Relaxed structures from a DFT study of an adlayer of PtCp on Si-terminated PtSi(011) (axes b < a < c)

They can include metastable forms and reference structures, such as a clean host or a free molecule. Learned potentials proposed many of the starting structures, and made any amorphous part.

A slab (C35H35Pt55Si48), relaxed in rev-vdW-DF2 with the first 48 atoms held:
173
Lattice="13.2958 0 0 -5.9615 11.8844 0 0 0 27.5" pbc="T T F"
Si 6.135 1.099 6
Si 12.101 1.52 6
Si 1.321 4.07 6
Si 7.286 4.491 6
Si -3.494 7.041 6
Si 2.472 7.462 6
Si 4.988 10.012 6
Si -2.342 10.433 6
Pt 3.877 0.831 6.859
Pt 8.06 2.352 6.859
Pt -0.938 3.802 6.859
Pt 3.245 5.323 6.859
Pt 7.544 6.773 6.859
Pt -1.569 8.294 6.859
Pt 2.729 9.744 6.859
Pt 6.912 11.265 6.859
Pt 10.164 0.376 7.21
Pt 1.167 1.826 7.21
Pt 5.35 3.347 7.21
Pt 9.648 4.797 7.21
Pt 0.535 6.318 7.21
Pt 4.834 7.768 7.21
Pt -4.279 9.289 7.21
Pt 0.019 10.739 7.21
Si 7.906 0.108 8.069
Si 10.422 2.658 8.069
Si 3.091 3.079 8.069
Si 5.607 5.629 8.069
Si -1.723 6.051 8.069
Si 0.793 8.601 8.069
Si 6.758 9.022 8.069
Si -4.021 11.572 8.069
Si 4.608 0.151 9.099
Si 7.124 2.701 9.099
Si -0.206 3.122 9.099
Si 2.31 5.672 9.099
Si 8.275 6.093 9.099
Si -2.505 8.643 9.099
Si 3.461 9.065 9.099
Si 5.977 11.615 9.099
Pt 0.567 0.984 9.958
Pt 4.866 2.433 9.958
Pt 9.049 3.955 9.958
Pt 0.051 5.405 9.958
Pt 4.234 6.926 9.958
Pt 8.533 8.376 9.958
Pt -0.58 9.897 9.958
Pt 3.719 11.347 9.958
Pt 6.955 0.452 10.222
Pt 2.132 3.43 10.204
Pt -2.675 6.398 10.249
Pt 5.798 9.371 10.249
Pt 11.148 1.946 10.301
Pt 6.351 4.933 10.296
Pt 1.549 7.918 10.346
Pt -3.291 10.867 10.317
Si 2.829 1.309 11.106
Si -1.977 4.258 11.123
Si 4.096 4.631 11.091
Si 6.525 7.234 11.119
Si -0.697 7.603 11.081
Si 7.746 10.603 11.103
Si 8.905 1.678 11.157
Si 1.723 10.211 11.164
Si 9.156 7.587 12.249
Si -1.561 10.178 12.243
Si -0.395 1.257 12.329
Si 5.454 1.664 12.289
Si 7.987 4.176 12.266
Si 0.648 4.774 12.321
Si 3.185 7.27 12.261
Si 4.4 10.603 12.282
Pt 1.489 2.602 12.887
Pt 9.963 5.473 12.915
Pt 5.225 8.443 13.031
Pt 0.403 11.366 12.972
Pt 10.554 1.029 13.06
Pt 5.609 3.976 13.113
Pt 2.949 5.011 13.142
Pt -3.842 9.835 13.056
Pt 3.487 0.448 13.186
Pt 7.71 1.932 13.181
Pt -1.236 3.452 13.214
Pt -1.765 7.882 13.155
Pt 6.73 10.897 13.205
Pt 7.18 6.416 13.284
Pt 2.461 9.404 13.334
Pt 0.88 6.992 13.443
Si 3.658 2.788 13.999
Si -1.127 5.727 14.125
Si 4.886 6.208 14.105
Si 7.45 8.713 14.129
Si 0.09 9.236 14.176
Si 2.74 11.675 14.158
Si -4.537 11.619 14.559
Si 10.309 2.91 14.796
Pt 8.341 4.117 14.754
Pt 3.123 6.839 15.362
Pt 7.047 0.513 15.555
Pt 2.381 1.629 15.569
H 4.423 0.091 15.749
Pt 10.012 0.814 15.825
H -1.736 9.508 15.762
Pt -4.529 9.588 15.806
Pt -1.477 4.396 15.931
C -0.69 9.875 15.861
C -0.68 11.38 16.089
H 6.714 6.834 16.417
H 2.736 4.25 16.534
H 5.013 8.321 16.499
C 8.315 5.293 16.647
C 6.971 5.789 16.563
H 2.444 9.091 16.629
H 5.792 10.245 16.635
H -0.373 0.78 16.68
H 4.996 4.779 16.717
H 9.209 5.903 16.709
H 0.416 2.963 16.842
C 6.078 4.714 16.769
C 6.826 3.552 17.006
C 8.218 3.886 16.96
H 0.633 6.261 17.044
C 4.231 7.754 17.01
C 11.965 0.526 17.126
C 2.624 3.315 17.091
C -0.02 9.338 17.072
C 5.379 11.133 17.104
C 1.369 2.603 17.249
H 6.435 2.55 17.177
H -2.061 6.665 17.152
H 0.13 8.274 17.229
C 2.882 8.271 17.192
H 9.024 3.266 17.336
C -0.002 11.633 17.331
C -1.534 5.788 17.539
C -0.082 5.743 17.68
C 4.096 11.258 17.711
C 11.085 1.445 17.784
C -4.734 10.32 17.837
H -5.326 11.226 17.849
H 6.985 8.706 17.946
C 8.04 8.972 17.909
C 0.395 10.342 17.886
H 3.377 10.46 17.858
H 5.753 0.61 17.973
H 11.303 2.487 18.014
C 9.889 0.737 18.128
C -3.329 10.242 18.096
H -2.648 11.091 18.096
C 3.483 2.888 18.16
C 4.513 6.953 18.2
H 4.495 3.248 18.335
C 9.122 8.124 18.307
C 1.51 1.778 18.418
H 5.452 6.456 18.418
C 2.382 7.733 18.391
C -3.014 8.901 18.424
H 9.041 7.06 18.505
C -2.061 4.971 18.622
H 9.033 1.136 18.665
H -2.025 8.534 18.688
H 0.732 1.148 18.842
H 10.18 4.837 18.849
C 0.228 4.956 18.788
H 1.389 7.879 18.807
H 0.927 10.218 18.829
C 2.795 1.961 18.956
C 3.395 6.941 19.004
H 1.231 4.71 19.131
C -0.984 4.48 19.36
H 3.197 1.443 19.825
H 3.287 6.399 19.942
H -1.056 3.823 20.226

A slab (C35H35Pt55Si48), relaxed in rev-vdW-DF2 with the first 48 atoms held:
173
Lattice="13.2958 0 0 -5.9615 11.8844 0 0 0 27.5" pbc="T T F"
Si 6.135 1.099 6
Si 12.101 1.52 6
Si 1.321 4.07 6
Si 7.286 4.491 6
Si -3.494 7.041 6
Si 2.472 7.462 6
Si 4.988 10.012 6
Si -2.342 10.433 6
Pt 3.877 0.831 6.859
Pt 8.06 2.352 6.859
Pt -0.938 3.802 6.859
Pt 3.245 5.323 6.859
Pt 7.544 6.773 6.859
Pt -1.569 8.294 6.859
Pt 2.729 9.744 6.859
Pt 6.912 11.265 6.859
Pt 10.164 0.376 7.21
Pt 1.167 1.826 7.21
Pt 5.35 3.347 7.21
Pt 9.648 4.797 7.21
Pt 0.535 6.318 7.21
Pt 4.834 7.768 7.21
Pt -4.279 9.289 7.21
Pt 0.019 10.739 7.21
Si 7.906 0.108 8.069
Si 10.422 2.658 8.069
Si 3.091 3.079 8.069
Si 5.607 5.629 8.069
Si -1.723 6.051 8.069
Si 0.793 8.601 8.069
Si 6.758 9.022 8.069
Si -4.021 11.572 8.069
Si 4.608 0.151 9.099
Si 7.124 2.701 9.099
Si -0.206 3.122 9.099
Si 2.31 5.672 9.099
Si 8.275 6.093 9.099
Si -2.505 8.643 9.099
Si 3.461 9.065 9.099
Si 5.977 11.615 9.099
Pt 0.567 0.984 9.958
Pt 4.866 2.433 9.958
Pt 9.049 3.955 9.958
Pt 0.051 5.405 9.958
Pt 4.234 6.926 9.958
Pt 8.533 8.376 9.958
Pt -0.58 9.897 9.958
Pt 3.719 11.347 9.958
Pt 2.153 3.43 10.224
Pt 1.55 7.916 10.229
Pt -3.275 10.883 10.227
Pt 6.936 0.464 10.288
Pt 11.174 1.951 10.267
Pt 6.361 4.948 10.261
Pt -2.671 6.375 10.291
Pt 5.789 9.38 10.288
Si 2.944 1.269 11.139
Si 8.938 1.643 11.099
Si 4.129 4.603 11.114
Si 6.51 7.246 11.112
Si -0.694 7.587 11.085
Si 1.699 10.211 11.09
Si 7.752 10.592 11.106
Si -1.935 4.226 11.188
Si 0.683 4.624 12.231
Si 8.033 4.144 12.263
Si 3.306 7.179 12.28
Si 9.159 7.514 12.261
Si -1.616 10.067 12.278
Si 4.412 10.528 12.309
Si -0.45 1.202 12.36
Si 5.383 1.615 12.415
Pt 1.533 2.438 12.755
Pt 5.743 3.97 12.949
Pt 0.938 6.926 12.915
Pt -3.963 9.845 12.885
Pt 10.544 0.997 13.056
Pt 7.714 1.82 13.137
Pt 9.968 5.291 13.119
Pt -1.874 7.764 13.148
Pt 0.32 11.216 13.144
Pt 3.512 0.289 13.234
Pt 3.006 4.936 13.157
Pt 7.236 6.372 13.199
Pt 5.217 8.336 13.204
Pt 2.433 9.338 13.17
Pt 6.699 10.817 13.247
Pt -1.198 3.449 13.407
Si -0.945 5.758 14.139
Si 7.54 8.671 14.126
Si 0.121 8.92 14.133
Si 2.614 11.628 14.055
Si 9.741 3.054 14.154
Si 4.975 6.011 14.18
Si -4.583 11.795 14.401
Pt 4.911 2.209 14.831
Si 2.846 3.237 14.867
Pt 0.82 2.109 15.288
H 9.152 7.658 15.558
Pt -0.746 7.45 15.761
C 8.426 8.459 15.823
Pt 8.364 2.43 15.852
Pt 3.71 5.202 15.94
H 4.999 9.6 15.856
H -3.057 9.752 15.992
Pt 9.419 0.003 16.076
H -1.951 11.321 16.207
H 2.359 9.323 16.299
C -4.077 9.639 16.362
C 4.782 0.08 16.619
H 8.784 5.415 16.598
C 4.454 10.044 16.69
Pt -5.048 11.564 16.669
C 4.61 1.515 16.837
H -0.614 3.4 16.949
H 10.574 3.402 16.868
H 6.847 7.235 16.897
C 3.03 9.894 16.941
H 0.52 10.612 16.909
C 7.568 8.046 16.968
C 0.088 11.602 17.014
H 3.646 1.899 17.187
C 0.057 2.581 17.234
H 11.806 0.942 17.312
C 9.57 3.401 17.309
C 5.86 1.977 17.436
C 8.8 4.656 17.38
H 5.911 5.338 17.426
C 6.713 0.876 17.548
H 0.786 5.715 17.469
C -0.491 1.27 17.598
C -0.013 6.44 17.598
H -1.888 5.188 17.681
C 4.892 5.636 17.679
C -1.419 6.166 17.738
H 4.995 7.895 17.744
C -4.436 9.798 17.747
C 0.16 7.853 17.776
H 1.117 8.36 17.824
H 6.039 2.958 17.868
C 5.031 10.527 17.905
C -2.092 7.378 18.038
C -1.139 8.424 18.03
H 6.09 10.705 18.04
H 7.648 0.875 18.101
C 1.165 2.816 18.148
H 1.785 3.701 18.118
C 4.502 6.981 18.058
C 7.813 8.815 18.056
H -3.166 7.476 18.177
H -1.332 9.481 18.201
C 3.937 4.749 18.316
C 2.789 10.272 18.304
H 4.043 3.672 18.41
H -3.754 10.174 18.514
C 9.396 2.761 18.619
C 8.189 4.712 18.614
C 0.301 0.751 18.657
H 1.822 10.31 18.799
H 9.883 1.835 18.921
C 3.396 6.906 18.902
C 4.013 10.676 18.866
C 1.319 1.729 18.973
H 7.547 5.514 18.979
H 7.318 8.722 19.023
C 3.037 5.548 19.058
H 2.882 7.757 19.342
H 7.367 11.798 19.3
C 8.553 3.54 19.374
H 2.096 1.597 19.726
H 2.208 5.18 19.659
H 4.148 11.06 19.877
H 8.21 3.321 20.385

A slab (C40H40Pt56Si48), relaxed in rev-vdW-DF2 with the first 48 atoms held:
184
Lattice="13.2958 0 0 -5.9615 11.8844 0 0 0 27.5" pbc="T T F"
Si 6.135 1.099 6
Si 12.101 1.52 6
Si 1.321 4.07 6
Si 7.286 4.491 6
Si -3.494 7.041 6
Si 2.472 7.462 6
Si 4.988 10.012 6
Si -2.342 10.433 6
Pt 3.877 0.831 6.859
Pt 8.06 2.352 6.859
Pt -0.938 3.802 6.859
Pt 3.245 5.323 6.859
Pt 7.544 6.773 6.859
Pt -1.569 8.294 6.859
Pt 2.729 9.744 6.859
Pt 6.912 11.265 6.859
Pt 10.164 0.376 7.21
Pt 1.167 1.826 7.21
Pt 5.35 3.347 7.21
Pt 9.648 4.797 7.21
Pt 0.535 6.318 7.21
Pt 4.834 7.768 7.21
Pt -4.279 9.289 7.21
Pt 0.019 10.739 7.21
Si 7.906 0.108 8.069
Si 10.422 2.658 8.069
Si 3.091 3.079 8.069
Si 5.607 5.629 8.069
Si -1.723 6.051 8.069
Si 0.793 8.601 8.069
Si 6.758 9.022 8.069
Si -4.021 11.572 8.069
Si 4.608 0.151 9.099
Si 7.124 2.701 9.099
Si -0.206 3.122 9.099
Si 2.31 5.672 9.099
Si 8.275 6.093 9.099
Si -2.505 8.643 9.099
Si 3.461 9.065 9.099
Si 5.977 11.615 9.099
Pt 0.567 0.984 9.958
Pt 4.866 2.433 9.958
Pt 9.049 3.955 9.958
Pt 0.051 5.405 9.958
Pt 4.234 6.926 9.958
Pt 8.533 8.376 9.958
Pt -0.58 9.897 9.958
Pt 3.719 11.347 9.958
Pt 11.149 1.972 10.24
Pt 6.341 4.932 10.23
Pt 1.514 7.902 10.221
Pt -3.286 10.872 10.244
Pt 6.961 0.46 10.273
Pt 2.124 3.432 10.298
Pt -2.665 6.415 10.252
Pt 5.809 9.367 10.265
Si 2.895 1.294 11.088
Si -1.912 4.262 11.13
Si 4.106 4.63 11.125
Si 6.572 7.221 11.126
Si 1.753 10.188 11.127
Si 7.762 10.562 11.123
Si 8.907 1.659 11.161
Si -0.717 7.595 11.152
Si -0.441 1.24 12.261
Si 5.528 1.682 12.308
Si 8.079 4.115 12.275
Si 3.262 7.126 12.258
Si -1.603 10.088 12.266
Si 4.38 10.609 12.257
Si 0.698 4.699 12.369
Si 9.173 7.629 12.356
Pt 10.594 1.083 12.898
Pt 5.833 3.981 12.874
Pt 9.97 5.393 12.925
Pt 1.011 7.016 12.886
Pt -3.862 9.931 12.943
Pt 0.334 11.326 12.943
Pt 5.197 8.342 12.98
Pt 1.465 2.473 13.05
Pt 3.606 0.497 13.198
Pt 7.295 6.406 13.244
Pt 2.544 9.408 13.249
Pt 6.655 10.76 13.223
Pt 7.857 1.81 13.341
Pt -1.208 3.538 13.297
Pt 3.053 4.842 13.257
Pt -1.796 7.819 13.281
Si 1.273 0.116 13.97
Si 9.791 3.08 14.119
Si 5 6.093 14.116
Si 0.202 9.085 14.08
Si 3.547 2.647 14.389
Si -1.525 5.619 14.594
Si 7.009 8.394 14.649
Si 2.086 11.589 14.628
Pt 4.321 10.937 14.869
Pt 4.922 4.121 15.457
Pt -0.075 7.165 15.484
Pt 8.075 10.247 15.542
H -2.498 10.004 15.624
H 11.862 1.161 15.675
Pt 2.14 1.334 15.743
H 2.159 5.772 15.684
Pt 1.505 9.671 15.935
H 7.306 3.36 16.007
Pt 10.707 4.084 15.975
Pt 6.22 6.673 16.016
H 5.878 1.102 16.074
H 1.045 3.649 16.078
C 11.617 0.235 16.199
C 1.714 6.474 16.397
H 3.403 7.946 16.42
C -3.137 10.364 16.43
C 6.426 3.207 16.645
H -0.272 11.186 16.843
C 10.373 0.003 16.869
H 9.557 0.725 16.899
C 5.908 1.855 16.86
C 1.341 2.996 16.907
C 2.437 7.674 16.854
C 6.703 11.322 16.894
H 3.968 0.288 16.982
H 8.5 5.283 17.039
C -2.967 11.681 17.07
H -3.93 8.45 17.217
H 0.207 0.045 17.274
C -3.88 9.536 17.314
H 3.389 3.835 17.443
H -0.687 2.197 17.491
C 9.354 4.769 17.482
H 0.246 5.185 17.502
C 0.812 6.111 17.455
C 0.288 10.514 17.501
H 5.149 8.278 17.642
C 0.314 2.479 17.803
C 2.47 3.346 17.776
H -2.465 6.45 17.793
H 8.592 2.681 17.869
C 6.317 3.87 17.943
H -1.364 9.016 17.921
C 5.988 10.587 17.931
C 4.654 10.897 17.908
C 9.374 3.422 18.013
C 10.56 5.408 17.954
C 5.613 7.333 17.956
H 7.87 0.051 18.217
C 5.486 1.754 18.174
H 6.704 4.856 18.17
C 2.05 7.888 18.209
C -0.551 9.622 18.314
H 7.74 8.033 18.352
C -3.556 11.539 18.398
C -4.093 10.288 18.539
C 1.211 11.14 18.461
H 3.764 6.16 18.591
C 1.042 6.992 18.552
H 6.461 9.917 18.644
H 3.887 10.509 18.577
H 5.039 0.885 18.652
C 6.896 7.439 18.678
C 5.731 2.998 18.835
C 10.514 3.283 18.832
C -2.051 4.486 18.793
C 4.778 6.474 18.819
H 2.448 8.666 18.856
H 2.401 0.445 19.143
C 0.808 2.48 19.09
C 2.145 3.013 19.074
H 10.812 2.371 19.348
H -1.1 4.665 19.288
H -4.607 9.909 19.422
H 0.519 6.956 19.505
C -0.152 9.711 19.622
C 0.957 10.634 19.712
C 6.809 6.726 19.849
H 2.79 3.138 19.943
H 5.494 3.213 19.876
C 5.486 6.152 19.944
H 0.28 2.13 19.979
H -0.589 9.173 20.463
H 7.602 6.614 20.589
H 1.472 10.912 20.632
H 5.13 5.535 20.768

A slab (C40H40Pt56Si48), relaxed in rev-vdW-DF2 with the first 48 atoms held:
184
Lattice="13.2958 0 0 -5.9615 11.8844 0 0 0 27.5" pbc="T T F"
Si 6.135 1.099 6
Si 12.101 1.52 6
Si 1.321 4.07 6
Si 7.286 4.491 6
Si -3.494 7.041 6
Si 2.472 7.462 6
Si 4.988 10.012 6
Si -2.342 10.433 6
Pt 3.877 0.831 6.859
Pt 8.06 2.352 6.859
Pt -0.938 3.802 6.859
Pt 3.245 5.323 6.859
Pt 7.544 6.773 6.859
Pt -1.569 8.294 6.859
Pt 2.729 9.744 6.859
Pt 6.912 11.265 6.859
Pt 10.164 0.376 7.21
Pt 1.167 1.826 7.21
Pt 5.35 3.347 7.21
Pt 9.648 4.797 7.21
Pt 0.535 6.318 7.21
Pt 4.834 7.768 7.21
Pt -4.279 9.289 7.21
Pt 0.019 10.739 7.21
Si 7.906 0.108 8.069
Si 10.422 2.658 8.069
Si 3.091 3.079 8.069
Si 5.607 5.629 8.069
Si -1.723 6.051 8.069
Si 0.793 8.601 8.069
Si 6.758 9.022 8.069
Si -4.021 11.572 8.069
Si 4.608 0.151 9.099
Si 7.124 2.701 9.099
Si -0.206 3.122 9.099
Si 2.31 5.672 9.099
Si 8.275 6.093 9.099
Si -2.505 8.643 9.099
Si 3.461 9.065 9.099
Si 5.977 11.615 9.099
Pt 0.567 0.984 9.958
Pt 4.866 2.433 9.958
Pt 9.049 3.955 9.958
Pt 0.051 5.405 9.958
Pt 4.234 6.926 9.958
Pt 8.533 8.376 9.958
Pt -0.58 9.897 9.958
Pt 3.719 11.347 9.958
Pt 2.132 3.447 10.234
Pt 5.799 9.389 10.234
Pt 6.96 0.46 10.282
Pt 11.164 1.973 10.276
Pt 6.353 4.924 10.255
Pt -2.668 6.402 10.282
Pt 1.535 7.916 10.276
Pt -3.276 10.866 10.255
Si 2.888 1.293 11.131
Si -1.918 4.268 11.135
Si 4.109 4.621 11.074
Si 6.555 7.235 11.131
Si 1.75 10.21 11.135
Si 7.776 10.563 11.073
Si 8.922 1.643 11.154
Si -0.707 7.586 11.154
Si 5.51 1.636 12.18
Si 9.178 7.578 12.179
Si -0.518 1.16 12.327
Si 8.093 4.218 12.261
Si 0.717 4.632 12.33
Si 3.148 7.102 12.327
Si -1.537 10.16 12.262
Si 4.384 10.573 12.33
Pt 1.494 2.341 12.852
Pt 5.161 8.282 12.852
Pt 5.819 3.914 13.014
Pt 10.06 5.413 13.033
Pt -3.811 9.856 13.015
Pt 0.431 11.356 13.033
Pt 10.472 1.026 13.065
Pt 3.069 4.768 13.137
Pt 0.843 6.968 13.065
Pt 6.735 10.709 13.135
Pt 3.7 0.415 13.181
Pt 7.368 6.358 13.181
Pt 7.815 1.942 13.293
Pt -1.221 3.449 13.256
Pt -1.814 7.885 13.294
Pt 2.445 9.392 13.257
Si 1.355 0.128 13.944
Si 5.025 6.07 13.945
Si 9.764 3.23 14.126
Si 0.136 9.173 14.127
Si -0.909 5.743 14.345
Si 2.758 11.686 14.344
Si 5.51 2.52 14.873
Si -4.116 8.461 14.874
Pt 3.202 2.423 15.071
Pt 6.872 8.364 15.07
H 12.126 1.086 15.528
H 2.5 7.028 15.527
Pt 6.69 0.644 15.694
Pt -2.938 6.585 15.695
C 0.942 0.3 15.829
C 4.612 6.243 15.83
C -0.167 1.273 15.916
C 3.502 7.215 15.915
C 9.462 3.564 15.985
C -0.167 9.507 15.986
H 4.427 5.205 16.165
H -5.205 11.146 16.163
H 9.53 2.472 16.317
H 7.213 3.793 16.292
H -0.1 8.414 16.318
H -2.416 9.738 16.292
C 0.298 2.441 16.447
C 3.967 8.385 16.443
Pt 9.211 0.314 16.512
C 2.091 0.993 16.476
H -0.223 3.386 16.532
C 8.209 4.136 16.547
Pt -0.417 6.256 16.512
C 5.76 6.938 16.476
H 3.446 9.33 16.526
C -1.419 10.081 16.548
C 10.517 4.378 16.62
C 0.888 10.319 16.622
H -1.743 4.076 16.654
H 1.924 10.016 16.657
H 2.951 0.453 16.856
C 1.667 2.279 16.857
H 6.619 6.397 16.858
C 5.336 8.224 16.855
Pt 5.053 2.547 17.078
Pt 8.722 8.491 17.079
H 2.051 5.097 17.164
H 5.718 11.042 17.165
H 2.19 2.939 17.54
C 8.505 5.073 17.485
C 9.943 5.294 17.523
H 5.859 8.885 17.537
C -1.123 11.018 17.484
C 0.315 11.238 17.523
H 11.311 1.794 17.66
H 1.686 7.735 17.656
C 1.246 5.513 17.768
C 4.912 11.456 17.769
C 10.683 0.989 18.028
C 1.058 6.931 18.025
H 7.811 5.621 18.114
H -1.817 11.568 18.113
H -2.797 5.758 18.337
H 0.871 11.702 18.337
H 5.893 4.976 18.423
H -3.73 10.919 18.431
C 5.497 4.011 18.717
C -4.129 9.954 18.722
C 0.478 4.799 18.772
C 4.144 10.74 18.772
H 7.324 2.702 18.921
H 0.41 3.719 18.876
H 3.309 4.448 18.901
H -2.305 8.641 18.927
H 4.078 9.66 18.874
H 6.979 10.394 18.9
C 6.246 2.813 18.993
C 4.125 3.735 18.988
C -3.383 8.753 18.997
C 7.793 9.679 18.988
C 9.714 1.099 19.057
C 0.089 7.043 19.055
C 5.32 1.838 19.499
H 9.351 2.037 19.472
C 4.029 2.396 19.483
C -0.225 5.731 19.527
C 8.983 7.779 19.497
H -0.273 7.982 19.47
C 7.694 8.339 19.479
C 3.44 11.67 19.528
H 5.574 0.83 19.815
H 3.107 1.889 19.763
H 9.235 6.77 19.812
H 6.77 7.833 19.755
H -0.926 5.5 20.328
H 2.738 11.437 20.328

A slab (C40H40Pt56Si48), relaxed in rev-vdW-DF2 with the first 48 atoms held:
184
Lattice="13.2958 0 0 -5.9615 11.8844 0 0 0 27.5" pbc="T T F"
Si 6.135 1.099 6
Si 12.101 1.52 6
Si 1.321 4.07 6
Si 7.286 4.491 6
Si -3.494 7.041 6
Si 2.472 7.462 6
Si 4.988 10.012 6
Si -2.342 10.433 6
Pt 3.877 0.831 6.859
Pt 8.06 2.352 6.859
Pt -0.938 3.802 6.859
Pt 3.245 5.323 6.859
Pt 7.544 6.773 6.859
Pt -1.569 8.294 6.859
Pt 2.729 9.744 6.859
Pt 6.912 11.265 6.859
Pt 10.164 0.376 7.21
Pt 1.167 1.826 7.21
Pt 5.35 3.347 7.21
Pt 9.648 4.797 7.21
Pt 0.535 6.318 7.21
Pt 4.834 7.768 7.21
Pt -4.279 9.289 7.21
Pt 0.019 10.739 7.21
Si 7.906 0.108 8.069
Si 10.422 2.658 8.069
Si 3.091 3.079 8.069
Si 5.607 5.629 8.069
Si -1.723 6.051 8.069
Si 0.793 8.601 8.069
Si 6.758 9.022 8.069
Si -4.021 11.572 8.069
Si 4.608 0.151 9.099
Si 7.124 2.701 9.099
Si -0.206 3.122 9.099
Si 2.31 5.672 9.099
Si 8.275 6.093 9.099
Si -2.505 8.643 9.099
Si 3.461 9.065 9.099
Si 5.977 11.615 9.099
Pt 0.567 0.984 9.958
Pt 4.866 2.433 9.958
Pt 9.049 3.955 9.958
Pt 0.051 5.405 9.958
Pt 4.234 6.926 9.958
Pt 8.533 8.376 9.958
Pt -0.58 9.897 9.958
Pt 3.719 11.347 9.958
Pt 2.127 3.449 10.218
Pt 5.794 9.391 10.218
Pt 6.965 0.467 10.289
Pt 11.17 1.981 10.273
Pt 6.343 4.915 10.268
Pt -2.664 6.409 10.288
Pt 1.541 7.923 10.273
Pt -3.286 10.857 10.268
Si 2.871 1.304 11.113
Si -1.918 4.272 11.136
Si 4.09 4.622 11.075
Si 6.538 7.246 11.113
Si 1.749 10.214 11.137
Si 7.757 10.564 11.075
Si 8.937 1.638 11.169
Si -0.692 7.58 11.169
Si 5.495 1.596 12.195
Si 9.162 7.538 12.196
Si -0.449 1.234 12.317
Si 8.093 4.166 12.268
Si 0.745 4.666 12.294
Si 3.218 7.177 12.317
Si -1.536 10.108 12.268
Si 4.412 10.608 12.295
Pt 1.566 2.404 12.882
Pt 5.234 8.345 12.883
Pt 5.776 3.849 13.04
Pt 10.054 5.391 13.015
Pt -3.854 9.792 13.039
Pt 0.425 11.333 13.014
Pt 3.667 0.343 13.121
Pt 10.549 1.055 13.069
Pt 7.334 6.285 13.122
Pt 0.92 6.997 13.069
Pt 3.062 4.851 13.152
Pt 6.73 10.794 13.152
Pt -1.166 3.488 13.257
Pt 2.502 9.43 13.258
Pt 7.87 1.917 13.368
Pt -1.759 7.86 13.366
Si 1.373 0.147 13.917
Si 5.041 6.088 13.918
Si 9.835 3.233 14.149
Si 0.206 9.175 14.148
Si -0.75 5.714 14.386
Si 2.921 11.656 14.389
Pt 3.593 2.552 14.87
Pt 7.259 8.495 14.873
Si 5.948 2.506 14.965
Si -3.682 8.45 14.966
Pt 6.976 0.546 15.75
H 12.419 1.291 15.663
Pt -2.655 6.49 15.75
H 2.792 7.232 15.662
C 1.231 0.461 15.813
C 4.899 6.402 15.814
C 0.161 1.47 15.954
C 9.597 3.573 16.016
C 3.829 7.41 15.955
C -0.034 9.516 16.015
H 4.74 5.397 16.248
H -4.888 11.341 16.247
C 2.466 1.165 16.286
C 0.699 2.659 16.347
H 7.377 4.021 16.312
C 6.134 7.104 16.288
H -0.03 8.417 16.349
H -2.254 9.971 16.308
H 9.604 2.474 16.351
H 0.204 3.623 16.422
C 4.367 8.599 16.35
H 3.872 9.563 16.426
Pt 9.501 0.318 16.537
Pt -0.13 6.26 16.534
C 2.1 2.487 16.637
H -1.558 3.933 16.636
C 8.403 4.25 16.582
C 10.721 4.304 16.639
C 5.768 8.426 16.641
H 2.107 9.871 16.636
C -1.227 10.196 16.579
C 1.091 10.244 16.639
H 3.308 0.607 16.683
H 6.976 6.546 16.684
Pt 5.349 2.633 17.09
Pt -4.278 8.578 17.091
H 2.404 5.253 17.152
H 6.072 11.196 17.154
H 2.665 3.137 17.298
H 6.332 9.075 17.303
C 8.773 5.152 17.527
C -0.856 11.097 17.525
C 10.226 5.248 17.568
C 0.598 11.19 17.567
H 11.54 1.916 17.69
H 1.909 7.858 17.685
C 1.576 5.616 17.758
C 5.244 11.559 17.761
C 10.967 1.075 18.066
H 8.12 5.768 18.138
C 1.335 7.017 18.06
H -1.509 11.715 18.134
H -2.474 5.666 18.38
H 1.194 11.605 18.38
H 6.126 5.117 18.473
H -3.511 11.066 18.478
H 0.83 3.759 18.831
C 5.741 4.143 18.76
C 0.854 4.844 18.759
H 4.498 9.701 18.833
C -3.891 10.09 18.763
C 4.523 10.786 18.762
H 7.59 2.85 18.908
H -2.037 8.806 18.908
C 6.511 2.943 18.983
H 3.555 4.551 19.004
C -3.116 8.893 18.983
H 7.217 10.488 19.01
C 10.027 1.12 19.121
C 4.384 3.85 19.062
C 0.393 7.063 19.114
C 8.049 9.79 19.066
C 5.601 1.94 19.466
C 4.305 2.492 19.498
C 9.275 7.885 19.465
C 7.976 8.431 19.498
H 9.625 2.03 19.564
C 0.137 5.725 19.556
H -0.012 7.973 19.553
C 3.808 11.667 19.562
H 9.554 6.874 19.749
H 5.875 0.929 19.752
H 3.392 1.969 19.777
H 7.066 7.904 19.778
H -0.541 5.447 20.362
H 3.133 11.388 20.37
